Relaxed point defects in MoO3 (Pnma)

Each is one defect in a periodic cell, named by the atoms that it adds and removes. Nearby atoms may have rearranged, and its site needn't be the most stable one. Unless it was free, the lattice is the bulk crystal's, which may come from another functional.

One interstitial C atom (CMo32O96, charge +2, atomic moments summing to 1.9 μB), loosely relaxed in HSE06:
129
Lattice="0 7.3546 -7.8132 0 -7.3546 -7.8132 -13.7656 0 0" pbc="T T T"
Mo -5.391 0.868 -13.955
O -1.234 -0.942 -13.756
O -3.761 0.897 -13.809
O -7.848 1.011 -13.692
O -5.966 -0.898 -13.644
O -12.59 0.885 -13.609
O -9.959 -0.927 -13.519
Mo -8.329 -0.956 -13.344
Mo -1.406 -0.938 -12.053
Mo -1.417 2.736 -12.053
O -3.041 -0.936 -11.853
O -3.054 2.742 -11.866
O -5.661 -2.759 -11.775
O -5.687 0.971 -11.799
O -0.885 -2.774 -11.732
O -12.862 -0.93 -11.691
O -0.897 0.902 -11.73
O -12.888 2.759 -11.726
O -10.714 -2.729 -11.61
O -8.114 -0.832 -11.642
O -10.719 0.982 -11.648
O -8.187 2.742 -11.644
Mo -12.346 -2.767 -11.401
Mo -12.35 0.919 -11.412
Mo -5.45 -2.751 -10.072
Mo -5.471 0.928 -10.079
Mo -5.459 4.615 -10.065
O -9.969 -4.664 -9.946
Mo -8.338 -4.592 -9.943
O -3.819 -2.764 -9.905
O -3.841 0.928 -9.918
O -1.223 2.759 -9.851
O -3.83 4.591 -9.889
O -1.244 -4.61 -9.836
O -7.807 -2.745 -9.781
O -5.973 -0.902 -9.776
O -1.207 -0.947 -9.837
O -6.009 2.771 -9.765
O -5.992 -4.579 -9.734
O -12.499 -2.781 -9.684
O -12.503 0.934 -9.708
O -7.785 0.948 -9.701
O -12.57 4.579 -9.659
O -7.794 4.596 -9.726
O -9.934 -0.921 -9.571
O -9.921 2.76 -9.623
Mo -8.299 -0.917 -9.425
Mo -8.298 2.77 -9.422
Mo -1.432 2.752 -8.15
Mo -1.46 6.382 -8.151
Mo -1.433 -4.672 -8.14
Mo -1.405 -0.89 -8.141
O -3.04 -0.94 -7.959
O -3.069 2.755 -7.975
O -3.096 6.38 -7.972
O -3.065 -4.58 -7.937
O -10.586 -3.243 -7.861
O -5.633 -2.732 -7.852
O -5.647 0.941 -7.866
O -5.682 4.613 -7.852
O -0.974 -6.492 -7.845
O -5.632 -6.421 -7.834
O -12.956 -4.711 -7.844
O -8.613 -4.329 -7.756
O -0.814 -2.778 -7.81
O -12.85 -0.893 -7.838
O -0.923 0.916 -7.841
O -12.875 2.741 -7.803
O -0.917 4.57 -7.809
O -12.882 6.396 -7.806
O -8.058 -0.966 -7.725
O -8.132 2.782 -7.691
O -8.082 6.443 -7.695
O -10.729 -6.391 -7.648
O -10.688 0.927 -7.628
O -10.723 4.568 -7.643
Mo -12.372 -6.494 -7.495
Mo -12.586 -2.825 -7.531
Mo -12.331 0.9 -7.489
Mo -12.362 4.561 -7.47
C -9.729 -3.925 -7.257
Mo -5.41 -2.678 -6.157
Mo -5.424 0.966 -6.165
Mo -5.45 4.59 -6.152
O -9.846 -4.218 -5.982
O -3.78 -2.771 -5.982
O -1.211 -0.934 -5.951
O -3.793 0.971 -6.005
O -3.819 4.583 -6.001
O -6.056 -4.593 -5.875
O -1.224 -4.625 -5.946
O -12.453 -2.787 -5.869
O -1.222 2.736 -5.942
O -5.986 2.774 -5.867
O -7.643 -2.757 -5.764
O -5.909 -0.887 -5.833
O -12.577 0.904 -5.791
O -7.797 0.887 -5.834
Mo -8.399 2.75 -5.754
O -12.572 4.574 -5.77
O -7.823 4.629 -5.776
O -9.881 -1.028 -5.739
O -10.022 2.744 -5.678
Mo -8.007 -4.589 -5.484
Mo -8.261 -0.889 -5.498
Mo -1.418 -0.931 -4.246
Mo -1.407 2.746 -4.242
O -3.055 -0.924 -4.066
O -3.041 2.761 -4.054
O -5.642 -2.77 -3.963
O -0.895 -2.777 -3.96
O -12.893 -0.964 -3.918
O -0.9 0.899 -3.918
O -5.66 0.957 -3.948
O -12.851 2.741 -3.876
O -8.022 2.725 -3.863
O -8.104 -0.888 -3.783
O -10.732 0.823 -3.823
O -10.746 -2.782 -3.738
Mo -12.363 0.885 -3.604
Mo -12.381 -2.775 -3.537
Mo -5.449 0.938 -2.246
O -3.818 0.936 -2.075
O -1.249 -0.975 -2.037
O -5.978 -0.902 -1.945
O -12.535 0.851 -1.901
O -9.929 -0.914 -1.756
O -7.796 0.962 -1.817
Mo -8.298 -0.905 -1.591

One interstitial C atom (CMo32O96, charge +1, atomic moments summing to 0.9 μB), loosely relaxed in HSE06:
129
Lattice="0 7.3546 -7.8132 0 -7.3546 -7.8132 -13.7656 0 0" pbc="T T T"
O -5.939 -0.886 -13.865
O -3.805 0.85 -13.754
O -1.221 -0.918 -13.737
Mo -5.432 0.832 -13.574
O -12.548 0.921 -13.598
O -7.849 0.922 -13.638
O -9.99 -0.967 -13.497
Mo -8.354 -0.937 -13.384
Mo -1.407 -0.922 -12.035
Mo -1.405 2.758 -12.038
O -5.595 -2.645 -11.858
O -3.047 2.759 -11.871
O -3.043 -0.938 -11.839
O -5.645 0.907 -11.824
O -0.895 -2.758 -11.73
O -12.852 -0.924 -11.711
O -8.076 -0.922 -11.678
O -0.9 0.916 -11.722
O -12.878 2.757 -11.703
O -8.237 2.76 -11.674
O -10.719 -2.824 -11.567
O -10.717 0.952 -11.582
Mo -12.356 -2.765 -11.392
Mo -12.354 0.92 -11.4
O -6.014 -4.596 -10.087
Mo -5.475 -2.751 -10.106
Mo -8.281 -4.596 -9.908
O -3.801 0.932 -9.867
O -5.954 2.759 -9.862
O -3.8 4.585 -9.869
O -1.226 -4.592 -9.835
O -7.755 -2.754 -9.771
O -3.859 -2.77 -9.844
O -1.212 -0.926 -9.832
O -7.795 0.922 -9.771
Mo -5.428 0.932 -9.757
O -1.216 2.762 -9.837
O -7.793 4.596 -9.767
Mo -5.427 4.586 -9.756
O -12.555 -2.754 -9.691
O -5.957 -0.959 -9.735
O -9.943 -0.934 -9.682
O -12.554 0.914 -9.699
O -12.553 4.603 -9.699
O -9.978 2.76 -9.616
Mo -8.347 2.759 -9.557
O -9.868 -4.595 -9.507
Mo -8.315 -0.92 -9.481
Mo -1.399 -4.596 -8.129
Mo -1.409 -0.924 -8.131
Mo -1.404 2.758 -8.135
Mo -1.409 6.44 -8.131
O -3.041 2.755 -7.95
O -3.025 -4.599 -7.913
O -3.047 -0.924 -7.948
O -5.626 0.972 -7.917
O -5.623 4.547 -7.917
O -3.047 6.444 -7.948
O -0.889 -6.436 -7.821
O -5.72 -5.799 -7.81
O -12.847 -4.597 -7.802
O -7.66 -4.596 -7.761
O -5.72 -3.396 -7.81
O -0.891 -2.757 -7.813
O -12.885 -0.917 -7.795
O -8.144 -0.926 -7.767
O -0.898 0.921 -7.825
O -12.866 2.758 -7.807
O -8.091 2.758 -7.795
O -0.901 4.596 -7.818
O -12.886 6.432 -7.795
O -8.144 6.444 -7.766
O -10.721 -6.491 -7.678
O -10.72 -2.707 -7.677
O -10.729 0.89 -7.699
O -10.728 4.625 -7.696
Mo -12.354 -6.441 -7.488
C -6.32 -4.597 -7.508
Mo -12.353 -2.753 -7.487
Mo -12.363 0.915 -7.492
Mo -12.363 4.601 -7.491
O -5.938 -0.953 -6.054
Mo -5.404 0.947 -6.065
Mo -5.404 4.569 -6.064
O -6.136 -4.597 -6.007
O -3.775 0.937 -6.013
O -3.774 4.58 -6.011
O -10.005 -4.598 -5.887
O -1.192 -4.602 -5.921
O -3.804 -2.693 -5.941
O -1.222 -0.912 -5.923
O -7.773 0.896 -5.86
O -10.019 2.757 -5.876
Mo -8.395 2.758 -5.855
O -5.914 2.758 -5.926
O -1.219 2.753 -5.924
O -7.775 4.62 -5.861
O -12.548 -2.759 -5.784
O -7.849 -2.76 -5.828
Mo -5.432 -2.671 -5.762
O -12.541 0.928 -5.788
O -12.541 4.588 -5.787
O -9.989 -0.87 -5.683
Mo -8.392 -4.597 -5.592
Mo -8.353 -0.901 -5.571
Mo -1.408 -0.916 -4.221
Mo -1.413 2.758 -4.222
O -5.646 -2.745 -4.011
O -3.044 -0.906 -4.025
O -5.595 0.808 -4.045
O -3.052 2.761 -4.037
O -0.898 -2.755 -3.915
O -12.854 -0.915 -3.898
O -8.074 -0.916 -3.865
O -0.897 0.92 -3.91
O -12.889 2.757 -3.887
O -8.261 2.758 -3.868
O -10.718 -2.793 -3.771
O -10.719 0.979 -3.754
Mo -12.355 -2.759 -3.587
Mo -12.356 0.924 -3.578
Mo -5.474 0.915 -2.293
O -1.212 -0.922 -2.019
O -7.755 0.916 -1.96
O -3.857 0.934 -2.033
O -9.942 -0.905 -1.869
O -5.955 -0.877 -1.923
O -12.554 0.916 -1.878
Mo -8.315 -0.917 -1.667

One interstitial C atom (CMo32O96), loosely relaxed in HSE06:
129
Lattice="0 7.3546 -7.8132 0 -7.3546 -7.8132 -13.7656 0 0" pbc="T T T"
O -5.928 -0.886 -13.867
O -1.223 -0.918 -13.737
O -3.804 0.858 -13.749
Mo -5.435 0.835 -13.562
O -12.548 0.922 -13.603
O -7.822 0.926 -13.608
O -9.991 -0.973 -13.522
Mo -8.352 -0.942 -13.421
Mo -1.409 -0.922 -12.033
Mo -1.407 2.757 -12.037
O -3.046 2.759 -11.864
O -5.586 -2.638 -11.845
O -3.043 -0.937 -11.835
O -5.639 0.909 -11.814
O -0.898 -2.758 -11.729
O -12.856 -0.924 -11.715
O -8.084 -0.93 -11.689
O -0.903 0.916 -11.723
O -12.879 2.757 -11.707
O -8.245 2.76 -11.666
O -10.718 -2.818 -11.574
O -10.718 0.948 -11.589
Mo -12.351 -2.764 -11.398
Mo -12.352 0.919 -11.405
O -6.007 -4.594 -10.09
Mo -5.481 -2.752 -10.093
Mo -8.28 -4.597 -9.949
O -3.818 0.937 -9.852
O -5.957 2.757 -9.851
O -3.816 4.579 -9.855
O -1.225 -4.592 -9.835
O -7.733 -2.76 -9.781
O -3.861 -2.775 -9.822
O -1.214 -0.925 -9.832
O -1.218 2.762 -9.836
O -12.555 -2.754 -9.695
O -5.942 -0.958 -9.722
O -9.953 -0.928 -9.693
O -12.558 0.913 -9.703
O -7.779 0.896 -9.73
Mo -5.449 0.935 -9.724
O -12.557 4.604 -9.703
O -7.778 4.621 -9.728
Mo -5.447 4.582 -9.734
O -10.019 2.76 -9.612
Mo -8.387 2.758 -9.621
O -9.868 -4.595 -9.535
Mo -8.319 -0.916 -9.512
Mo -1.4 -4.596 -8.128
Mo -1.411 -0.923 -8.13
Mo -1.406 2.759 -8.133
Mo -1.411 6.439 -8.13
O -3.024 -4.598 -7.912
O -3.047 -0.921 -7.945
O -5.623 0.967 -7.898
O -3.042 2.755 -7.944
O -5.622 4.551 -7.902
O -3.048 6.442 -7.946
O -0.893 -6.437 -7.821
O -5.721 -5.794 -7.805
O -12.85 -4.596 -7.806
O -5.721 -3.398 -7.8
O -0.895 -2.756 -7.814
O -8.148 -0.957 -7.77
O -12.887 -0.918 -7.798
O -0.901 0.921 -7.824
O -12.868 2.759 -7.81
O -8.121 2.759 -7.791
O -0.905 4.596 -7.818
O -12.887 6.433 -7.799
O -8.147 6.474 -7.769
O -10.721 -6.485 -7.685
O -7.658 -4.596 -7.73
O -10.719 -2.712 -7.682
O -10.731 0.882 -7.702
O -10.73 4.631 -7.698
Mo -12.35 -6.441 -7.494
C -6.321 -4.597 -7.498
Mo -12.349 -2.753 -7.493
Mo -12.36 0.915 -7.496
Mo -12.36 4.601 -7.495
O -5.923 -0.953 -6.052
O -6.12 -4.599 -5.99
Mo -5.406 0.949 -6.031
O -3.773 0.933 -5.996
Mo -5.407 4.567 -6.041
O -3.774 4.583 -5.999
O -10 -4.599 -5.891
O -1.195 -4.601 -5.922
O -3.801 -2.702 -5.937
O -1.223 -0.912 -5.923
O -7.757 0.894 -5.859
O -10.02 2.756 -5.893
Mo -8.389 2.757 -5.931
O -5.89 2.759 -5.916
O -1.218 2.754 -5.923
O -7.759 4.621 -5.861
O -12.55 -2.759 -5.789
O -7.823 -2.764 -5.796
Mo -5.433 -2.676 -5.753
O -12.544 0.928 -5.79
O -12.545 4.589 -5.79
O -9.991 -0.865 -5.705
Mo -8.384 -4.597 -5.602
Mo -8.351 -0.896 -5.607
Mo -1.409 -0.916 -4.219
Mo -1.413 2.758 -4.22
O -5.64 -2.75 -4.002
O -3.044 -0.908 -4.02
O -5.586 0.806 -4.028
O -3.05 2.762 -4.032
O -0.901 -2.755 -3.916
O -12.857 -0.915 -3.902
O -8.081 -0.909 -3.875
O -0.901 0.92 -3.909
O -12.887 2.757 -3.891
O -8.263 2.758 -3.904
O -10.72 -2.789 -3.779
O -10.718 0.973 -3.759
Mo -12.353 -2.759 -3.592
Mo -12.351 0.924 -3.585
Mo -5.478 0.916 -2.273
O -1.213 -0.922 -2.019
O -7.733 0.923 -1.969
O -3.857 0.939 -2.011
O -9.952 -0.912 -1.88
O -5.937 -0.878 -1.913
O -12.556 0.916 -1.882
Mo -8.318 -0.921 -1.699

One interstitial C atom (CMo32O96, charge -2), loosely relaxed in HSE06:
129
Lattice="0 7.3546 -7.8132 0 -7.3546 -7.8132 -13.7656 0 0" pbc="T T T"
Mo -5.403 0.854 -14.006
O -3.769 0.938 -13.805
O -5.869 -0.965 -13.69
O -1.221 -0.912 -13.725
O -7.63 0.849 -13.704
O -12.481 0.935 -13.596
O -9.892 -0.934 -13.476
Mo -8.257 -0.958 -13.385
Mo -1.435 -0.894 -12.032
Mo -1.429 2.787 -12.046
O -3.076 -0.906 -11.883
O -8.241 2.73 -11.889
O -5.643 -2.789 -11.788
O -5.619 0.904 -11.816
O -0.926 0.958 -11.771
O -12.912 2.81 -11.754
O -3.062 2.769 -11.829
O -0.941 -2.719 -11.667
O -12.885 -0.897 -11.652
O -10.708 -2.76 -11.569
O -8.043 -0.931 -11.628
O -10.696 0.947 -11.556
Mo -12.337 0.954 -11.45
Mo -12.34 -2.721 -11.368
Mo -5.441 -2.779 -10.088
Mo -5.454 0.896 -10.108
Mo -5.451 4.568 -10.118
O -3.803 -2.751 -9.925
O -3.819 0.925 -9.901
O -1.229 2.814 -9.852
O -3.815 4.579 -9.928
O -5.93 -4.623 -9.781
O -1.328 -4.569 -9.832
O -5.93 -0.933 -9.787
O -1.308 -0.804 -9.848
O -7.741 0.935 -9.759
O -5.965 2.73 -9.814
O -7.705 4.528 -9.776
O -9.949 -4.647 -9.686
O -7.744 -2.77 -9.674
O -12.583 1.03 -9.748
O -12.537 4.601 -9.683
Mo -8.312 -4.635 -9.626
O -12.487 -2.694 -9.64
O -9.931 -0.993 -9.598
O -9.904 2.772 -9.642
Mo -8.29 -0.956 -9.512
Mo -8.273 2.732 -9.444
Mo -1.504 -4.615 -8.131
Mo -1.467 -0.812 -8.144
Mo -1.437 2.826 -8.148
Mo -1.413 6.462 -8.124
O -3.077 2.836 -7.966
O -5.586 -6.487 -7.892
O -13.105 -4.575 -7.87
O -3.142 -4.526 -7.915
O -5.576 -2.772 -7.895
O -0.986 -2.669 -7.871
O -3.102 -0.86 -7.915
O -13.013 -0.753 -7.858
O -5.641 0.926 -7.89
O -5.624 4.543 -7.887
O -3.051 6.357 -7.921
O -10.562 -6.79 -7.775
O -1.109 -6.41 -7.805
O -8.12 -4.65 -7.752
O -8.049 -0.894 -7.759
O -1.006 1.01 -7.785
O -12.93 2.812 -7.766
O -0.915 4.621 -7.791
O -8.094 6.339 -7.761
O -10.762 0.931 -7.667
O -8.104 2.746 -7.716
O -12.946 6.44 -7.748
O -10.771 4.674 -7.627
Mo -12.103 -6.236 -7.494
O -10.786 -3.385 -7.468
Mo -12.74 -2.744 -7.481
Mo -12.397 0.978 -7.463
Mo -12.409 4.69 -7.424
C -10.808 -4.519 -6.906
Mo -5.413 -2.739 -6.193
Mo -5.433 0.921 -6.19
Mo -5.426 4.55 -6.186
O -9.991 -4.746 -5.953
O -3.782 -2.773 -5.965
O -3.796 0.962 -6.012
O -3.792 4.536 -5.988
O -5.982 -4.627 -5.913
O -1.281 -4.519 -5.94
O -7.648 -2.77 -5.917
O -5.881 -0.925 -5.888
O -1.252 -0.855 -5.917
O -5.959 2.734 -5.859
O -1.239 2.82 -5.9
Mo -8.062 -4.643 -5.788
O -12.679 -2.628 -5.791
O -9.908 -0.987 -5.768
O -7.737 0.896 -5.799
O -7.727 4.57 -5.77
O -12.584 0.973 -5.733
O -9.931 2.751 -5.685
O -12.591 4.619 -5.702
Mo -8.27 -0.947 -5.629
Mo -8.296 2.729 -5.577
Mo -1.425 -0.874 -4.213
Mo -1.439 2.8 -4.205
O -5.636 -2.804 -4.01
O -3.062 -0.887 -4.02
O -5.627 0.896 -3.984
O -3.079 2.768 -4.045
O -0.924 -2.716 -3.921
O -8.051 -0.978 -3.887
O -0.919 0.963 -3.882
O -10.773 -2.775 -3.837
O -12.921 -0.876 -3.819
O -10.739 0.915 -3.771
O -8.078 2.726 -3.795
O -12.899 2.801 -3.796
Mo -12.399 -2.733 -3.569
Mo -12.366 0.954 -3.551
Mo -5.448 0.898 -2.281
O -3.811 0.9 -2.085
O -5.935 -0.961 -1.986
O -1.232 -0.902 -2.015
O -9.886 -0.999 -1.91
O -7.723 0.853 -1.887
O -12.495 0.991 -1.814
Mo -8.259 -0.96 -1.696

One interstitial C atom (CMo32O96, charge -1, atomic moments summing to 1 μB), loosely relaxed in HSE06:
129
Lattice="0 7.3546 -7.8132 0 -7.3546 -7.8132 -13.7656 0 0" pbc="T T T"
Mo -5.421 0.854 -14.005
O -3.785 0.935 -13.816
O -5.862 -0.967 -13.684
O -1.226 -0.928 -13.739
O -7.672 0.787 -13.702
O -12.485 0.889 -13.62
O -9.927 -0.92 -13.47
Mo -8.29 -0.946 -13.342
Mo -1.43 2.775 -12.056
Mo -1.427 -0.909 -12.045
O -3.064 -0.918 -11.874
O -8.139 2.754 -11.861
O -3.063 2.763 -11.863
O -5.659 -2.778 -11.793
O -5.636 0.915 -11.824
O -0.917 0.945 -11.778
O -12.894 2.785 -11.762
O -0.92 -2.734 -11.685
O -12.878 -0.899 -11.666
O -10.706 -2.755 -11.578
O -8.071 -0.944 -11.623
O -10.717 0.928 -11.535
Mo -12.336 -2.734 -11.38
Mo -12.354 0.94 -11.407
Mo -5.466 -2.768 -10.092
Mo -5.454 0.906 -10.118
Mo -5.452 4.582 -10.122
O -3.828 -2.755 -9.921
O -3.818 0.926 -9.926
O -1.216 2.78 -9.864
O -3.815 4.583 -9.939
O -5.967 -4.608 -9.781
O -1.312 -4.576 -9.838
O -5.944 -0.913 -9.789
O -1.262 -0.83 -9.846
O -7.759 0.934 -9.802
O -5.973 2.741 -9.816
O -7.71 4.547 -9.802
O -9.966 -4.632 -9.657
O -12.482 -2.697 -9.656
O -7.748 -2.719 -9.672
O -12.586 1.005 -9.712
O -9.889 2.789 -9.686
O -12.524 4.584 -9.676
Mo -8.33 -4.619 -9.569
O -9.937 -0.985 -9.556
Mo -8.26 2.746 -9.458
Mo -8.291 -0.935 -9.447
Mo -1.428 2.807 -8.16
Mo -1.491 -4.627 -8.139
Mo -1.454 -0.816 -8.147
Mo -1.407 6.452 -8.137
O -3.065 2.793 -7.987
O -5.615 -6.479 -7.888
O -13.074 -4.553 -7.903
O -3.124 -4.522 -7.923
O -5.601 -2.739 -7.889
O -0.921 -2.68 -7.863
O -3.088 -0.873 -7.948
O -5.64 0.942 -7.899
O -5.625 4.555 -7.899
O -3.043 6.374 -7.935
O -10.609 -6.786 -7.829
O -1.056 -6.414 -7.81
O -12.922 -0.801 -7.84
O -0.954 0.98 -7.795
O -12.913 2.795 -7.77
O -0.921 4.602 -7.822
O -12.945 6.41 -7.755
O -8.08 -4.618 -7.711
O -8.051 -0.82 -7.742
O -10.735 0.985 -7.665
O -8.107 2.749 -7.743
O -8.118 6.312 -7.745
O -10.761 4.671 -7.621
Mo -12.137 -6.236 -7.487
Mo -12.692 -2.731 -7.484
Mo -12.369 0.986 -7.458
O -10.812 -3.429 -7.388
Mo -12.397 4.681 -7.424
C -10.827 -4.588 -6.824
Mo -5.427 -2.707 -6.19
Mo -5.431 0.94 -6.199
Mo -5.425 4.562 -6.197
O -1.25 -4.529 -5.95
O -3.793 -2.753 -5.98
O -3.794 0.979 -6.019
O -3.791 4.528 -6.002
O -10.011 -4.876 -5.933
O -5.974 -4.605 -5.911
O -7.694 -2.659 -5.912
O -5.88 -0.889 -5.873
O -1.239 -0.877 -5.927
O -5.974 2.749 -5.861
O -1.236 2.798 -5.919
Mo -8.012 -4.614 -5.755
O -12.711 -2.626 -5.804
O -7.743 0.928 -5.827
O -7.735 4.574 -5.822
O -9.934 -0.943 -5.748
O -12.556 0.956 -5.745
O -9.915 2.756 -5.692
O -12.591 4.602 -5.702
Mo -8.294 -0.918 -5.565
Mo -8.28 2.75 -5.54
Mo -1.431 -0.886 -4.222
Mo -1.435 2.79 -4.222
O -3.07 2.77 -4.051
O -5.646 -2.781 -4.013
O -3.066 -0.892 -4.044
O -5.645 0.918 -3.984
O -10.786 -2.781 -3.861
O -0.917 -2.731 -3.915
O -8.076 -0.925 -3.855
O -0.916 0.949 -3.901
O -12.902 -0.888 -3.837
O -8.083 2.746 -3.802
O -12.883 2.78 -3.815
O -10.747 0.923 -3.734
Mo -12.404 -2.746 -3.559
Mo -12.376 0.938 -3.531
Mo -5.472 0.912 -2.281
O -3.836 0.915 -2.082
O -5.949 -0.951 -1.984
O -1.229 -0.902 -2.03
O -9.893 -1.021 -1.898
O -7.741 0.845 -1.877
O -12.552 0.945 -1.812
Mo -8.268 -0.958 -1.647

One interstitial P atom (Mo32O96P, charge -3), loosely relaxed in r2SCAN+rVV10:
129
Lattice="0 7.3546 -7.8132 0 -7.3546 -7.8132 -13.7656 0 0" pbc="T T T"
O -5.93 -0.937 -13.678
O -1.252 -0.921 -13.72
O -3.737 0.854 -13.679
O -10.024 -0.904 -13.61
O -12.529 0.925 -13.631
O -7.768 0.951 -13.637
Mo -8.366 -0.928 -13.499
Mo -5.38 0.828 -13.49
Mo -1.463 -0.921 -11.901
Mo -1.465 2.758 -11.906
O -5.657 -2.813 -11.807
O -0.867 -2.758 -11.757
O -3.127 -0.925 -11.796
O -0.872 0.918 -11.761
O -3.131 2.757 -11.816
O -12.817 -0.919 -11.744
O -8.131 -0.914 -11.704
O -5.649 0.968 -11.703
O -12.834 2.757 -11.738
O -8.193 2.759 -11.67
O -10.664 -2.778 -11.641
O -10.666 0.943 -11.647
Mo -12.327 -2.759 -11.453
Mo -12.328 0.92 -11.453
Mo -8.374 -4.596 -9.999
Mo -5.394 -2.667 -10.027
O -3.746 -2.704 -9.868
O -1.249 -4.594 -9.808
O -7.774 -2.782 -9.81
O -5.932 -0.908 -9.808
O -1.249 -0.92 -9.814
O -3.734 0.957 -9.812
O -1.25 2.76 -9.82
O -3.734 4.56 -9.81
O -9.999 -4.596 -9.672
O -12.529 -2.756 -9.726
O -10.018 -0.932 -9.704
O -12.529 0.915 -9.726
O -7.841 0.906 -9.738
Mo -5.386 0.958 -9.737
O -10.063 2.759 -9.697
Mo -8.407 2.758 -9.664
O -6.012 2.758 -9.73
O -12.529 4.601 -9.726
O -7.84 4.61 -9.736
Mo -5.387 4.558 -9.735
O -6.002 -4.597 -9.585
Mo -8.36 -0.917 -9.589
Mo -1.471 -4.597 -7.994
Mo -1.469 -0.92 -7.996
Mo -1.459 2.758 -8.003
Mo -1.469 6.436 -7.996
O -0.878 -6.434 -7.852
O -3.139 -4.595 -7.894
O -0.877 -2.759 -7.85
O -3.133 -0.922 -7.896
O -5.659 0.894 -7.854
O -0.87 0.92 -7.854
O -3.121 2.759 -7.893
O -5.66 4.624 -7.852
O -0.87 4.596 -7.852
O -3.133 6.437 -7.895
O -5.644 -6.084 -7.844
O -12.83 -4.597 -7.838
O -7.764 -4.598 -7.825
P -6.194 -4.597 -7.839
O -5.644 -3.111 -7.844
O -8.119 -0.976 -7.794
O -12.832 -0.922 -7.83
O -12.822 2.758 -7.836
O -8.177 2.756 -7.811
O -12.832 6.437 -7.83
O -8.119 6.494 -7.794
O -10.67 -6.432 -7.739
O -10.67 -2.761 -7.739
O -10.671 0.905 -7.742
O -10.67 4.612 -7.742
Mo -12.33 -6.435 -7.546
Mo -12.33 -2.76 -7.546
Mo -12.331 0.915 -7.545
Mo -12.331 4.599 -7.545
O -5.987 -4.597 -6.097
Mo -5.394 0.956 -5.986
Mo -8.41 2.758 -5.957
O -6.018 2.758 -5.959
Mo -5.394 4.559 -5.984
O -10.004 -4.596 -5.882
O -1.249 -4.597 -5.912
O -3.736 -2.692 -5.865
O -5.93 -0.902 -5.866
O -1.251 -0.914 -5.907
O -7.846 0.904 -5.877
O -3.74 0.959 -5.922
O -10.064 2.758 -5.865
O -1.249 2.757 -5.905
O -7.847 4.613 -5.879
O -3.74 4.556 -5.921
O -12.529 -2.764 -5.818
O -7.769 -2.789 -5.827
O -10.024 -0.933 -5.797
O -12.527 0.921 -5.817
O -12.526 4.595 -5.817
Mo -5.38 -2.666 -5.676
Mo -8.365 -0.911 -5.686
Mo -8.364 -4.596 -5.629
Mo -1.462 -0.918 -4.088
Mo -1.459 2.758 -4.091
O -3.127 -0.912 -3.983
O -5.657 0.975 -3.995
O -8.201 2.759 -3.955
O -3.123 2.757 -3.973
O -5.649 -2.805 -3.889
O -0.872 -2.757 -3.95
O -12.817 -0.919 -3.931
O -8.13 -0.928 -3.891
O -0.867 0.92 -3.942
O -12.83 2.758 -3.924
O -10.667 -2.78 -3.833
O -10.664 0.941 -3.828
Mo -12.329 -2.76 -3.64
Mo -12.326 0.919 -3.64
Mo -5.394 0.828 -2.215
O -3.746 0.865 -2.056
O -5.933 -0.93 -1.996
O -1.248 -0.92 -2.001
O -7.775 0.943 -2
O -10.018 -0.909 -1.891
O -12.529 0.917 -1.913
Mo -8.36 -0.922 -1.776
